Relaxed structures from a DFT study of an ordered monolayer of the carboxylic acid C12H24O2 (R-COOH → RCOO* + ½ H2, R = undecyl) on bare W(110)

They can include metastable forms, forms that only their symmetry keeps from distorting, and reference structures, such as a clean host or a free molecule. Many lattices were held, and may come from another functional. Learned potentials proposed many of the starting structures, and made any amorphous part.

A slab (12 C, 23 H, 2 O and 12 W atoms), relaxed in rev-vdW-DF2 with the first 6 atoms held:
49
Lattice="0.9126 5.1624 0 -3.6504 2.5812 0 0 0 42" pbc="T T F"
W -1.825 1.291 1
W -2.738 3.872 1
W 0 3.872 1
W 0 0 3.235
W -0.913 2.581 3.235
W -1.825 5.162 3.235
W -1.825 1.291 5.454
W -2.734 3.876 5.5
W -0.003 3.867 5.5
W -2.738 7.74 7.587
W -0.929 2.573 7.753
W -1.809 5.168 7.752
O -0.655 2.423 9.843
O -2.069 5.236 9.834
C -3.181 5.072 10.451
C -3.139 4.936 11.949
H -0.71 0.573 11.997
H -2.162 4.492 12.205
H -1.595 2.047 12.372
H 0.521 3.374 12.386
C -0.632 1.532 12.544
C -0.412 1.275 14.036
H -3.087 3.349 14.176
H -0.7 4.639 14.153
H -0.322 2.243 14.569
H -1.572 6.113 14.588
C -0.595 5.6 14.695
C -0.327 5.317 16.174
H -1.535 3.524 16.293
H 0.649 4.801 16.276
H -1.127 1.114 16.717
C -1.416 4.479 16.843
H -2.39 5 16.751
C -1.138 4.181 18.318
H -2.344 2.388 18.427
H -0.165 3.659 18.41
H -3.203 3.862 18.878
H -1.019 5.134 18.869
C -2.23 3.342 18.98
C -1.974 3.038 20.457
H -2.259 6.402 20.519
H -0.999 2.524 20.567
H -1.879 3.988 21.021
H 0.519 5.283 20.976
C -3.074 2.183 21.089
C -1.914 7.033 22.564
H -0.972 6.475 22.7
H -2.728 6.427 22.991
H -2.75 2.797 23.158

A slab (12 C, 23 H, 2 O and 12 W atoms), relaxed in rev-vdW-DF2 with the first 6 atoms held:
49
Lattice="0.9126 5.1624 0 -3.6504 2.5812 0 0 0 42" pbc="T T F"
W -1.825 1.291 1
W -2.738 3.872 1
W 0 3.872 1
W 0 0 3.235
W -0.913 2.581 3.235
W -1.825 5.162 3.235
W -1.822 1.303 5.482
W -2.737 3.872 5.505
W -0.009 3.856 5.47
W -0.045 0.041 7.641
W -1.812 5.152 7.618
W -0.891 2.62 7.835
O -2.466 2.772 9.416
O -3.011 5.053 9.423
C -3.427 3.742 9.653
H -0.755 6.041 10.628
C -0.611 0.987 10.917
H -2.903 6.635 11.237
H -0.55 1.941 11.473
C 0.681 4.982 11.829
H -2.883 2.567 12.275
H -1.348 4.601 12.451
C -0.371 4.818 12.928
H 0.101 2.762 13.432
H -0.507 5.782 13.459
C -0.055 3.728 13.951
H -2.112 3.34 14.499
H -2.744 6.538 14.451
C -1.152 3.567 15.004
H -0.717 1.512 15.535
H -1.309 4.537 15.518
C -0.86 2.486 16.045
H 0.105 2.706 16.543
H -2.923 2.135 16.601
C -1.958 2.351 17.1
H -2.097 3.325 17.609
H -0.633 5.456 17.633
C -1.674 1.268 18.143
H -0.705 1.478 18.636
H -2.828 6.118 18.71
C -1.855 6.306 19.205
H -2.882 2.112 19.731
H -1.483 4.236 19.701
C -1.588 5.203 20.229
H -0.612 5.386 20.715
H -0.013 2.32 20.839
C -2.677 5.091 21.295
H -2.759 6.024 21.877
H -2.47 4.271 22.002

A slab (12 C, 23 H, 2 O and 12 W atoms), relaxed in rev-vdW-DF2 with the first 6 atoms held:
49
Lattice="0.9126 5.1624 0 -3.6504 2.5812 0 0 0 42" pbc="T T F"
W -1.825 1.291 1
W -2.738 3.872 1
W 0 3.872 1
W 0 0 3.235
W -0.913 2.581 3.235
W -1.825 5.162 3.235
W -2.734 3.876 5.5
W -0.003 3.867 5.501
W -0.913 6.452 5.454
W -3.647 2.581 7.586
W -0.913 2.563 7.753
W -1.824 5.181 7.756
O -1.06 2.786 9.836
O -1.602 4.969 9.848
C -1.282 3.887 10.453
C -1.136 3.894 11.951
H 0.145 5.634 11.999
H -0.394 3.119 12.207
H -2.094 3.55 12.39
H -1.54 5.984 12.366
C -0.737 5.246 12.544
C -0.427 5.131 14.037
H -0.047 1.701 14.145
H 0.374 4.38 14.184
H -1.727 2.031 14.583
H -1.312 4.727 14.569
C -0.916 1.283 14.691
C -0.554 1.131 16.169
H -3.391 2.966 16.269
H -2.918 5.451 16.278
H -0.941 3.182 16.747
H -0.505 5.868 16.717
C -0.124 2.438 16.834
C 0.26 2.274 18.305
H -2.573 4.112 18.391
H -2.105 6.592 18.41
H -0.596 1.842 18.861
H -0.128 4.325 18.872
C -2.962 6.164 18.968
C -2.58 6.024 20.443
H -2.177 2.576 20.487
H -1.776 5.269 20.549
H -0.189 0.351 20.952
H 0.208 3.047 21.015
C -3.035 2.182 21.065
C -2.649 2.06 22.538
H -1.824 1.34 22.675
H -2.322 3.027 22.953
H -2.587 6.869 23.143

A slab (24 C, 46 H, 4 O and 28 W atoms), relaxed in rev-vdW-DF2 with the first 14 atoms held:
102
Lattice="0 7.7436 0 -6.3882 2.5812 0 0 0 42" pbc="T T F"
W -1.825 1.291 1
W -5.476 3.872 1
W -2.738 3.872 1
W 0 3.872 1
W -3.65 6.453 1
W -0.913 6.453 1
W -4.563 9.034 1
W 0 0 3.235
W -3.65 2.581 3.235
W -0.913 2.581 3.235
W -4.563 5.162 3.235
W -1.825 5.162 3.235
W -5.476 7.744 3.235
W -2.738 7.744 3.235
W -1.848 1.292 5.501
W -5.48 3.866 5.486
W -2.724 3.867 5.474
W -6.387 6.454 5.479
W -3.663 6.459 5.48
W -0.909 6.462 5.488
W -4.541 9.03 5.502
W -0.005 0.002 7.62
W -4.534 5.136 7.605
W -1.857 5.198 7.6
W -0.862 2.618 7.735
W -5.526 7.7 7.739
W -3.652 2.602 7.763
W -2.733 7.727 7.796
O -3.581 2.373 9.821
O -0.667 2.928 9.829
O -5.799 7.408 9.861
O -2.884 7.985 9.878
C -0.086 3.899 10.439
C -3.306 9.042 10.464
H -2.44 4.308 11.585
H -5.643 9.523 11.665
C -0.316 3.987 11.921
H -1.529 5.794 11.888
C -3.556 9.042 11.945
H -4.629 3.177 12.014
C -1.633 4.74 12.207
C -4.802 2.123 12.296
H -0.385 2.961 12.321
H -3.658 7.994 12.271
H -5.859 7.082 12.405
H -2.663 1.709 12.457
H -4.097 5.174 13.362
H -0.868 7.725 13.421
C -2.018 4.663 13.685
H -3.075 6.541 13.825
C -5.19 9.774 13.769
H -6.226 3.924 13.878
H -2.18 3.602 13.962
C -3.268 5.471 14.033
H -5.377 8.716 14.04
C -0.044 0.277 14.099
H -1.172 5.013 14.309
H -4.345 2.36 14.405
H -5.762 5.911 15.173
H -2.555 8.473 15.195
C -3.705 5.313 15.49
C -0.503 7.885 15.549
H -1.496 2.058 15.686
H -3.926 4.247 15.692
H -4.691 7.229 15.669
H -0.728 6.822 15.764
C -1.727 0.993 15.883
C -4.923 6.162 15.853
H -6.059 2.998 16.225
H -2.862 5.581 16.156
H -1.042 4.016 16.972
H -4.249 9.179 16.981
C -5.381 5.991 17.302
C -2.2 8.58 17.327
H -3.181 2.758 17.462
H -5.619 4.926 17.489
H -2.438 7.516 17.52
H -6.356 7.914 17.457
C -3.417 1.696 17.665
C -0.207 4.269 17.654
H -1.37 1.09 18.014
H -4.545 6.24 17.984
H -2.716 4.717 18.731
H -5.929 9.896 18.743
C -0.676 4.121 19.101
C -3.89 9.295 19.111
H -4.863 3.477 19.219
H -1.653 6.045 19.21
H -0.914 3.059 19.306
H -4.131 8.234 19.317
C -5.107 2.42 19.433
C -1.895 4.986 19.422
H -3.06 1.811 19.796
H -6.234 6.964 19.786
C -5.586 2.287 20.877
C -2.377 4.852 20.865
H -3.279 5.458 21.049
H -0.097 0.315 21.063
H -2.623 3.805 21.106
H -5.834 8.984 21.118
H -4.808 2.615 21.585
H -1.602 5.182 21.576

A slab (24 C, 46 H, 4 O and 28 W atoms), relaxed in rev-vdW-DF2 with the first 14 atoms held:
102
Lattice="4.563 10.3248 0 -3.6504 2.5812 0 0 0 42" pbc="T T F"
W -1.825 1.291 1
W -2.738 3.872 1
W 0 3.872 1
W -0.913 6.453 1
W 1.825 6.453 1
W 0.913 9.034 1
W 3.65 9.034 1
W 0 0 3.235
W -0.913 2.581 3.235
W -1.825 5.162 3.235
W 0.913 5.162 3.235
W 0 7.744 3.235
W 2.738 7.744 3.235
W 1.825 10.325 3.235
W -1.828 1.292 5.46
W -2.733 3.877 5.511
W -0.004 3.868 5.513
W -0.906 6.445 5.462
W 1.829 6.456 5.508
W 0.906 9.027 5.506
W 3.647 9.037 5.462
W 0.899 5.179 7.607
W 1.861 10.336 7.6
W 0.911 12.88 7.608
W -0.944 2.557 7.775
W -1.802 5.175 7.766
W 0 7.72 7.764
W 2.751 7.779 7.758
O -0.677 2.477 9.844
O 3.055 7.573 9.812
O -2.093 5.307 9.86
O -0.048 7.978 9.868
C -0.19 9.114 10.441
C 0.433 2.64 10.467
H -0.236 4.906 11.682
H 3.472 8.821 11.792
H 1.528 10.965 11.77
C 0.168 9.278 11.897
C 0.38 2.839 11.954
H 1.495 4.692 11.972
H 0.966 8.554 12.137
C 0.56 10.718 12.248
H -0.58 2.442 12.322
C 0.496 4.339 12.288
H -2.452 4.861 12.438
H -0.712 8.974 12.496
H -0.401 6.653 13.537
H 3.762 10.481 13.514
H -2.72 2.446 13.715
C 0.275 4.613 13.776
H 1.332 6.501 13.822
C 0.619 10.979 13.751
H -0.715 4.216 14.078
C 0.349 6.097 14.131
C 0.845 12.455 14.08
H 3.313 8.076 14.21
H 1.404 10.361 14.228
H 1.017 4.051 14.375
H -0.794 1.927 15.295
H -0.476 8.442 15.371
H -2.711 4.29 15.561
C 0.144 6.384 15.618
H 1.259 8.235 15.628
C 4.363 10.191 15.569
C -0.058 1.352 15.891
H -0.851 6.012 15.934
H 3.374 9.838 15.925
C 0.267 7.868 15.959
H 1.462 12.194 16.144
H 0.881 5.808 16.21
H -0.872 3.723 17.094
H 3.14 7.658 17.173
C -0.248 1.671 17.373
H 0.862 3.525 17.36
C 0.089 8.179 17.444
H 1.225 10.015 17.411
H -1.24 1.304 17.701
C -0.13 3.159 17.693
H -0.906 7.825 17.779
C 0.233 9.665 17.761
H -3.157 3.687 17.97
H 0.828 7.603 18.033
H -0.898 5.544 18.859
H 3.181 9.488 18.923
H 0.831 5.317 19.121
C -0.315 3.49 19.173
C 0.077 10.007 19.242
H 1.26 11.809 19.154
H -1.315 3.146 19.508
C -0.165 4.982 19.467
C 3.914 8.917 19.522
H 2.728 7.105 19.596
H 0.418 2.918 19.774
H 0.81 9.425 19.835
C -0.335 5.337 20.943
C 3.777 9.288 20.997
H -0.24 6.422 21.111
H 3.903 10.372 21.154
H -1.326 5.025 21.315
H 2.785 9.007 21.388
H 0.424 4.833 21.562
H 0.883 11.351 21.608

A slab (24 C, 46 H, 4 O and 28 W atoms), relaxed in rev-vdW-DF2 with the first 14 atoms held:
102
Lattice="-9.1259 2.5812 0 -0.9126 -5.1624 0 0 0 42" pbc="T T F"
W -2.738 -3.872 1
W -9.126 -1.291 1
W -6.388 -1.291 1
W -3.65 -1.291 1
W -0.913 -1.291 1
W -7.301 1.291 1
W -4.563 1.291 1
W -7.301 -2.581 3.235
W -4.563 -2.581 3.235
W -1.825 -2.581 3.235
W -8.213 0 3.235
W -5.476 0 3.235
W -2.738 0 3.235
W 0 0 3.235
W -2.74 -3.876 5.503
W -9.139 -1.278 5.475
W -6.385 -1.289 5.489
W -3.64 -1.309 5.497
W -0.898 -1.302 5.491
W -7.313 1.303 5.491
W -4.57 1.29 5.471
W -7.265 -2.562 7.609
W -5.459 0.015 7.628
W -2.749 -0.008 7.601
W -0.919 -5.152 7.733
W -1.822 -2.596 7.733
W -8.189 0 7.741
W -4.589 -2.579 7.788
O -2.059 -2.42 9.804
O -8.199 0.241 9.83
O -8.83 2.399 9.812
O -4.287 -2.681 9.881
C -8.386 1.362 10.421
C -3.156 -2.521 10.46
H -5.897 1.005 11.425
H -1.099 -3.204 11.928
C -7.962 1.513 11.857
H -8.759 -2.57 12.043
C -3.087 -2.379 11.956
H -6.828 -0.322 12.132
H -2.857 -1.311 12.154
C -6.661 0.769 12.19
H -4.081 -2.58 12.387
H -8.778 1.163 12.517
H -2.312 -4.309 12.578
C -1.989 -3.249 12.58
H -4.113 0.496 13.273
H -6.843 -2.908 13.576
C -6.151 1.168 13.576
H -8.734 -1.016 13.847
C -1.615 -2.812 13.996
H -1.346 -1.737 13.978
C -4.909 0.408 14.039
H -5.141 -0.673 14.115
H -6.958 1.028 14.323
C -9.571 -1.026 14.573
H -2.492 -2.886 14.668
H -9.86 -2.09 14.683
H -2.378 0.124 15.173
H -5.02 -3.175 15.279
C -4.384 0.918 15.383
H -7.067 -1.286 15.7
H -8.781 0.575 15.789
C -9.067 -0.489 15.911
C -3.188 0.14 15.929
H -3.477 -0.919 16.084
H -5.203 0.894 16.128
C -7.873 -1.269 16.46
H -8.164 -2.327 16.614
H -0.762 -3.076 16.652
H -3.253 -3.394 17.075
H -0.663 -0.131 17.074
C -2.65 0.716 17.24
H -5.333 -1.517 17.547
H -7.023 0.357 17.605
C -7.322 -0.698 17.766
C -1.477 -0.072 17.822
H -1.795 -1.118 18.002
H -3.468 0.758 17.984
C -6.132 -1.484 18.314
H -6.435 -2.538 18.478
H -8.127 -0.669 18.525
H -1.483 -3.612 18.936
H -8.108 2.171 19.001
C -1.843 -4.644 19.122
H -3.577 -1.728 19.357
H -5.266 0.139 19.457
C -5.563 -0.918 19.614
C -8.927 2.273 19.737
H -2.666 -4.547 19.856
H -9.295 1.246 19.924
C -4.363 -1.71 20.135
H -4.666 -2.764 20.283
H -6.356 -0.898 20.387
H -8.903 -1.278 20.873
C -9.298 -2.296 21.036
H -3.476 -0.104 21.318
C -3.788 -1.156 21.437
H -8.483 -2.907 21.454
H -0.965 -4.805 21.799
H -2.909 -1.73 21.77
H -4.536 -1.187 22.247

A slab (12 C, 23 H, 2 O and 16 W atoms), relaxed in rev-vdW-DF2 with the first 8 atoms held:
53
Lattice="-5.4756 0 0 -0.9126 -5.1624 0 0 0 42" pbc="T T F"
W -5.476 -3.872 1
W -2.738 -3.872 1
W -3.65 -1.291 1
W -0.913 -1.291 1
W -4.563 -2.581 3.235
W -1.825 -2.581 3.235
W -2.738 0 3.235
W 0 0 3.235
W -5.464 -3.853 5.476
W -2.751 -3.884 5.494
W -3.649 -1.281 5.496
W -0.91 -1.29 5.5
W -1.905 -2.578 7.622
W -3.635 -5.14 7.726
W -4.582 -2.645 7.74
W -5.395 -0.039 7.665
O -0.631 -2.462 9.36
O -1.254 -0.182 9.355
C -0.258 -1.134 9.6
H -3.374 -2.225 10.349
H -5.409 -5.106 10.861
C -5.008 -0.921 10.911
C -4.018 -2.036 11.235
H -4.57 -2.977 11.41
H -0.296 -0.842 11.711
H -1.566 -3.118 11.892
H -2.541 -0.81 12.225
C -3.13 -1.726 12.436
C -2.187 -2.881 12.778
H -2.788 -3.79 12.977
H -3.759 -1.488 13.316
H -5.223 -4.024 13.467
H -0.682 -1.695 13.79
C -1.293 -2.599 13.985
C -5.847 -3.764 14.345
H -0.986 -4.662 14.555
H -1.925 -2.349 14.859
H -3.437 -4.951 15.023
H -4.31 -2.599 15.328
C -4.939 -3.484 15.544
C -4.042 -4.667 15.908
H -3.762 -0.385 16.138
H -5.558 -3.209 16.419
H -0.716 -0.711 16.538
H -2.468 -3.525 16.859
C -3.108 -4.4 17.088
C -1.309 -0.436 17.431
H -1.954 -1.309 17.649
H -3.705 -4.117 17.977
H -6.108 -4.477 18.42
C -0.372 -0.183 18.611
H -5.199 -1.052 18.809
H -1.854 -5.135 19.532

A slab (12 C, 23 H, 2 O and 16 W atoms), relaxed in rev-vdW-DF2 with the first 8 atoms held:
53
Lattice="5.4756 0 0 -1.8252 5.1624 0 0 0 42" pbc="T T F"
W 0.913 1.291 1
W 3.65 1.291 1
W 0 3.872 1
W 2.738 3.872 1
W 0 0 3.235
W 2.738 0 3.235
W -0.913 2.581 3.235
W 1.825 2.581 3.235
W -0.009 3.878 5.437
W 0.913 1.3 5.511
W 3.655 1.289 5.504
W 2.747 3.869 5.52
W 5.444 0.012 7.723
W 1.851 2.533 7.692
W -0.855 2.624 7.706
W 0.84 5.076 7.656
O 3.972 0.124 9.365
O 3.26 2.377 9.356
C 4.301 1.466 9.602
H 1.219 0.471 10.4
C -0.476 1.707 10.924
H 0.003 2.701 10.881
C 0.549 0.629 11.271
H 3.681 4.827 11.429
H 4.22 1.759 11.711
H 1.188 4.786 12.004
H 1.961 1.913 12.286
C 1.398 0.981 12.491
C 0.544 5.025 12.874
H -0.031 4.101 13.086
H 0.739 1.208 13.353
H 3.017 3.983 13.614
H 3.82 1.12 13.878
C 3.24 0.199 14.084
C 2.372 4.236 14.479
H 1.788 3.319 14.696
H 2.589 0.445 14.946
H -0.665 3.146 15.233
H 0.2 0.315 15.458
C 3.25 4.575 15.684
C 4.18 3.435 16.098
H 3.576 2.54 16.342
H 2.604 4.852 16.54
H 1.135 2.315 16.817
H 0.224 4.658 17.045
C -0.393 3.77 17.287
C 0.521 2.61 17.689
H -0.101 1.728 17.931
H -1.016 4.061 18.154
H 2.07 3.809 18.652
C 1.431 2.937 18.872
H 2.092 2.091 19.12
H 0.841 3.178 19.771
